Relaxed structures: P-3m1 MgI2(0001) on Fm-3m K2Pt(111)

7 cells of MgI2(0001) on 4 of K2Pt(111), with [1-540] along [10-1]; the film is strained by −3.6% and −3.6% in the plane and +2.1% along its normal. The learned potential PET-MAD placed the film on the substrate, for up to three pairs of terminations. DFT then relaxed up to 6 Å on each side of the interface, with the rest of the substrate held and the rest of the film rigid, and the same atoms of each slab alone.

The interface (42 I, 48 K, 21 Mg and 24 Pt atoms), relaxed in r2SCAN+rVV10:
135
Lattice="10.5998 0 0 -5.2999 9.1797 0 0 0 57.6" pbc="T T F"
K 0.008 0.014 6.636
K 5.308 0.014 6.636
K -2.642 4.604 6.636
K 2.658 4.604 6.636
Pt 2.655 1.543 7.794
Pt 7.955 1.543 7.794
Pt 0.005 6.133 7.794
Pt 5.305 6.133 7.794
K 0.01 3.073 8.873
K 5.31 3.073 8.873
K -2.64 7.663 8.873
K 2.66 7.663 8.873
K 2.65 1.532 11.026
K 7.95 1.532 11.026
K 0 6.122 11.026
K 5.3 6.122 11.026
Pt 0 3.06 12.094
Pt 5.3 3.06 12.094
Pt -2.65 7.65 12.094
Pt 2.65 7.65 12.094
K 0 0 13.176
K 5.3 0 13.176
K -2.65 4.59 13.176
K 2.65 4.59 13.176
K 0 3.06 15.339
K 5.3 3.06 15.339
K -2.65 7.65 15.339
K 2.65 7.65 15.339
Pt 0 0 16.421
Pt 5.3 0 16.421
Pt -2.65 4.59 16.421
Pt 2.65 4.59 16.421
K 2.65 1.53 17.503
K 7.95 1.53 17.503
K 0 6.12 17.503
K 5.3 6.12 17.503
K 0 0 19.667
K 5.3 0 19.667
K -2.65 4.59 19.667
K 2.65 4.59 19.667
Pt 2.65 1.53 20.749
Pt 7.95 1.53 20.749
Pt 0 6.12 20.749
Pt 5.3 6.12 20.749
K 0 3.06 21.83
K 5.3 3.06 21.83
K -2.65 7.65 21.83
K 2.65 7.65 21.83
K 2.65 1.53 23.994
K 7.95 1.53 23.994
K 0 6.12 23.994
K 5.3 6.12 23.994
Pt 0 3.06 25.076
Pt 5.3 3.06 25.076
Pt -2.65 7.65 25.076
Pt 2.65 7.65 25.076
K 5.302 0 26.182
K 2.653 4.59 26.184
K 7.951 4.586 26.179
K 5.299 9.178 26.178
K 0.014 3.02 28.312
K 5.304 3.054 28.305
K -2.671 7.662 28.306
K 2.687 7.66 28.317
Pt 5.305 0.011 29.45
Pt 7.954 4.575 29.442
Pt 2.671 4.577 29.455
Pt -5.294 9.168 29.482
K 0.006 6.12 30.261
K 2.655 1.514 30.495
K 7.954 1.534 30.493
K 5.322 6.098 30.491
I 6.125 0.721 33.63
I -0.668 2.05 33.628
I 3.103 3.37 33.639
I 6.901 4.663 33.622
I 3.846 7.298 33.639
I -2.951 8.588 33.622
I 0.078 5.973 33.715
Mg 5.379 9.038 35.341
Mg 3.86 1.178 35.354
Mg 7.64 2.472 35.353
Mg 0.84 3.776 35.394
Mg 4.635 5.104 35.359
Mg -2.212 6.412 35.382
Mg 1.594 7.741 35.395
I 8.417 0.298 37.084
I 1.591 1.593 37.085
I 5.377 2.918 37.083
I -1.449 4.221 37.089
I 2.36 5.536 37.093
I 6.129 6.86 37.084
I -0.688 8.173 37.091
I 6.134 0.731 40.669
I -0.68 2.042 40.669
I 3.106 3.354 40.669
I 6.891 4.665 40.669
I 0.077 5.976 40.669
I 3.863 7.288 40.669
I -2.951 8.599 40.669
Mg 3.863 1.169 42.383
Mg 7.649 2.48 42.383
Mg 0.835 3.792 42.383
Mg 4.62 5.103 42.383
Mg -2.194 6.415 42.383
Mg 1.592 7.726 42.383
Mg 5.377 9.037 42.383
I 8.406 0.294 44.097
I 1.591 1.606 44.097
I 5.377 2.917 44.097
I -1.437 4.229 44.097
I 2.348 5.54 44.097
I 6.134 6.851 44.097
I -0.68 8.163 44.097
I 6.131 0.728 47.631
I -0.683 2.04 47.631
I 3.103 3.351 47.631
I 6.889 4.662 47.631
I 0.074 5.974 47.631
I 3.86 7.285 47.631
I -2.954 8.597 47.631
Mg 3.859 1.165 49.337
Mg 7.645 2.476 49.337
Mg 0.831 3.788 49.337
Mg 4.616 5.099 49.337
Mg -2.198 6.41 49.337
Mg 1.588 7.722 49.337
Mg 5.374 9.033 49.337
I 8.403 0.291 51.043
I 1.589 1.603 51.043
I 5.375 2.914 51.043
I -1.44 4.226 51.043
I 2.346 5.537 51.043
I 6.132 6.848 51.043
I -0.682 8.16 51.043

The strained slab of P-3m1 MgI2(0001) alone (42 I and 21 Mg atoms), relaxed in r2SCAN+rVV10:
63
Lattice="10.5998 0 0 -5.2999 9.1797 0 0 0 30.72" pbc="T T F"
I 6.136 0.728 6.701
I -0.677 2.038 6.701
I 3.108 3.351 6.7
I 6.893 4.661 6.701
I 0.08 5.974 6.702
I 3.865 7.283 6.7
I -2.95 8.596 6.702
Mg 3.865 1.166 8.408
Mg 7.652 2.476 8.409
Mg 0.837 3.789 8.408
Mg 4.622 5.1 8.408
Mg -2.192 6.411 8.409
Mg 1.594 7.724 8.409
Mg 5.379 9.033 8.409
I 8.409 0.29 10.119
I 1.593 1.601 10.117
I 5.38 2.913 10.117
I -1.435 4.224 10.117
I 2.351 5.537 10.117
I 6.136 6.846 10.118
I -0.678 8.159 10.117
I 6.138 0.733 13.646
I -0.676 2.044 13.646
I 3.11 3.356 13.646
I 6.895 4.667 13.646
I 0.081 5.978 13.646
I 3.867 7.29 13.646
I -2.947 8.601 13.646
Mg 3.867 1.171 15.36
Mg 7.653 2.482 15.36
Mg 0.839 3.794 15.36
Mg 4.624 5.105 15.36
Mg -2.19 6.417 15.36
Mg 1.596 7.728 15.36
Mg -5.218 9.039 15.36
I 8.41 0.296 17.073
I 1.595 1.608 17.073
I 5.381 2.919 17.073
I -1.433 4.231 17.073
I 2.353 5.542 17.073
I 6.138 6.854 17.073
I -0.676 8.165 17.073
I 6.136 0.73 20.608
I -0.679 2.042 20.608
I 3.107 3.353 20.608
I 6.893 4.665 20.608
I 0.078 5.976 20.608
I 3.864 7.287 20.608
I -2.95 8.599 20.608
Mg 3.863 1.167 22.314
Mg 7.649 2.478 22.314
Mg 0.835 3.79 22.314
Mg 4.62 5.101 22.314
Mg -2.194 6.412 22.314
Mg 1.592 7.724 22.314
Mg 5.378 9.035 22.314
I 8.407 0.293 24.02
I 1.593 1.605 24.02
I 5.379 2.916 24.02
I -1.436 4.228 24.02
I 2.35 5.539 24.02
I 6.136 6.851 24.02
I -0.678 8.162 24.02
